Relaxed structures: Zr2VFe3

In Zr2VFe3, one Zr atom in 8 was replaced by Mo, Hf or W. All runs used one cell of 24 atoms, in which the atoms and the lattice relaxed.

Zr2VFe3 (R-3m), spin-polarized, relaxed in r2SCAN+rVV10 (doubtful):
{"group": "R-3m", "cell": {"a": 5.076, "c": 12.244}, "sites": [["Fe", "9d", 0, 0.5, 0.5], ["V", "3a", 0, 0, 0], ["Zr", "6c", 0, 0, 0.3753]]}

Mo substituting for Zr in Zr2VFe3 (R-3m), 1 in 8, spin-polarized, relaxed in r2SCAN (doubtful):
{"group": "R3m", "cell": {"a": 10.132, "c": 12.23}, "sites": [["Fe", "9b", 0.0835, 0.1671, 0.1669], ["Fe", "9b", 0.1649, 0.0824, 0.8331], ["Fe", "18c", 0.0008, 0.2498, 0.4992], ["Mo", "3a", 0, 0, 0.6312], ["V", "3a", 0, 0, 0.0012], ["V", "9b", 0.1701, 0.3402, 0.3316], ["Zr", "3a", 0, 0, 0.3836], ["Zr", "9b", 0.0056, 0.5028, 0.3731], ["Zr", "9b", 0.1678, 0.3356, 0.9582]]}

Mo substituting for Zr in Zr2VFe3 (R-3m), 1 in 8, spin-polarized, relaxed in PBEsol:
{"group": "R3m", "cell": {"a": 10.014, "c": 11.41}, "sites": [["Fe", "9b", 0.083, 0.1661, 0.1676], ["Fe", "9b", 0.1647, 0.0824, 0.8315], ["Fe", "18c", 0.0016, 0.249, 0.4997], ["Mo", "3a", 0, 0, 0.6302], ["V", "3a", 0, 0, 0.9987], ["V", "9b", 0.1693, 0.3386, 0.3316], ["Zr", "3a", 0, 0, 0.3833], ["Zr", "9b", 0.0039, 0.502, 0.3736], ["Zr", "9b", 0.1668, 0.3335, 0.959]]}

Mo substituting for Zr in Zr2VFe3 (R-3m), 1 in 8, spin-polarized, relaxed in r2SCAN+rVV10 (doubtful):
{"group": "R3m", "cell": {"a": 10.093, "c": 12.18}, "sites": [["Fe", "9b", 0.0835, 0.167, 0.167], ["Fe", "9b", 0.165, 0.0825, 0.8332], ["Fe", "18c", 0.0008, 0.2498, 0.4991], ["Mo", "3a", 0, 0, 0.6313], ["V", "3a", 0, 0, 0.0012], ["V", "9b", 0.1701, 0.3402, 0.3315], ["Zr", "3a", 0, 0, 0.3836], ["Zr", "9b", 0.0053, 0.5027, 0.3732], ["Zr", "9b", 0.1678, 0.3355, 0.9581]]}

Hf substituting for Zr in Zr2VFe3 (R-3m), 1 in 8, spin-polarized, relaxed in r2SCAN (doubtful):
{"group": "R3m", "cell": {"a": 10.178, "c": 12.283}, "sites": [["Fe", "9b", 0.0834, 0.1668, 0.1667], ["Fe", "9b", 0.1665, 0.0833, 0.8326], ["Fe", "18c", 0.0001, 0.2492, 0.5004], ["Hf", "3a", 0, 0, 0.6254], ["V", "3a", 0, 0, 0.9993], ["V", "9b", 0.167, 0.334, 0.3334], ["Zr", "3a", 0, 0, 0.3759], ["Zr", "9b", 0, 0.5, 0.6246], ["Zr", "9b", 0.0004, 0.5002, 0.3751]]}

Hf substituting for Zr in Zr2VFe3 (R-3m), 1 in 8, spin-polarized, relaxed in PBEsol:
{"group": "R3m", "cell": {"a": 10.085, "c": 11.411}, "sites": [["Fe", "9b", 0.0835, 0.167, 0.1664], ["Fe", "9b", 0.1664, 0.0832, 0.8327], ["Fe", "18c", 0.0002, 0.2492, 0.5004], ["Hf", "3a", 0, 0, 0.627], ["V", "3a", 0, 0, 0], ["V", "9b", 0.167, 0.334, 0.3333], ["Zr", "3a", 0, 0, 0.3735], ["Zr", "9b", 0, 0.5, 0.6259], ["Zr", "9b", 0.0003, 0.5002, 0.3741]]}

Hf substituting for Zr in Zr2VFe3 (R-3m), 1 in 8, spin-polarized, relaxed in r2SCAN+rVV10 (doubtful):
{"group": "R3m", "cell": {"a": 10.137, "c": 12.23}, "sites": [["Fe", "9b", 0.0835, 0.1669, 0.1667], ["Fe", "9b", 0.1664, 0.0832, 0.8326], ["Fe", "18c", 0.0002, 0.2493, 0.5004], ["Hf", "3a", 0, 0, 0.6251], ["V", "3a", 0, 0, 0.9998], ["V", "9b", 0.167, 0.334, 0.3334], ["Zr", "3a", 0, 0, 0.3756], ["Zr", "9b", 0.0001, 0.5, 0.6246], ["Zr", "9b", 0.0004, 0.5002, 0.3752]]}

W substituting for Zr in Zr2VFe3 (R-3m), 1 in 8, spin-polarized, relaxed in r2SCAN (doubtful):
{"group": "R3m", "cell": {"a": 10.118, "c": 12.23}, "sites": [["Fe", "9b", 0.0836, 0.1672, 0.1671], ["Fe", "9b", 0.1646, 0.0823, 0.8325], ["Fe", "18c", 0.0009, 0.2491, 0.4996], ["V", "3a", 0, 0, 0.0007], ["V", "9b", 0.1705, 0.341, 0.3317], ["W", "3a", 0, 0, 0.631], ["Zr", "3a", 0, 0, 0.383], ["Zr", "9b", 0.005, 0.5025, 0.3731], ["Zr", "9b", 0.1676, 0.3352, 0.9582]]}

W substituting for Zr in Zr2VFe3 (R-3m), 1 in 8, spin-polarized, relaxed in PBEsol:
{"group": "R3m", "cell": {"a": 10.013, "c": 11.403}, "sites": [["Fe", "9b", 0.0832, 0.1665, 0.1672], ["Fe", "9b", 0.1647, 0.0824, 0.8305], ["Fe", "18c", 0.0016, 0.248, 0.5004], ["V", "3a", 0, 0, 0.9982], ["V", "9b", 0.1693, 0.3387, 0.3319], ["W", "3a", 0, 0, 0.6306], ["Zr", "3a", 0, 0, 0.3806], ["Zr", "9b", 0.0001, 0.5001, 0.6256], ["Zr", "9b", 0.0031, 0.5015, 0.3742]]}

W substituting for Zr in Zr2VFe3 (R-3m), 1 in 8, spin-polarized, relaxed in r2SCAN+rVV10 (doubtful):
{"group": "R3m", "cell": {"a": 10.078, "c": 12.18}, "sites": [["Fe", "9b", 0.0836, 0.1672, 0.1671], ["Fe", "9b", 0.1646, 0.0823, 0.8326], ["Fe", "18c", 0.001, 0.2491, 0.4995], ["V", "3a", 0, 0, 0.0008], ["V", "9b", 0.1705, 0.341, 0.3317], ["W", "3a", 0, 0, 0.6309], ["Zr", "3a", 0, 0, 0.3828], ["Zr", "9b", 0.0047, 0.5023, 0.3733], ["Zr", "9b", 0.1676, 0.3351, 0.9581]]}
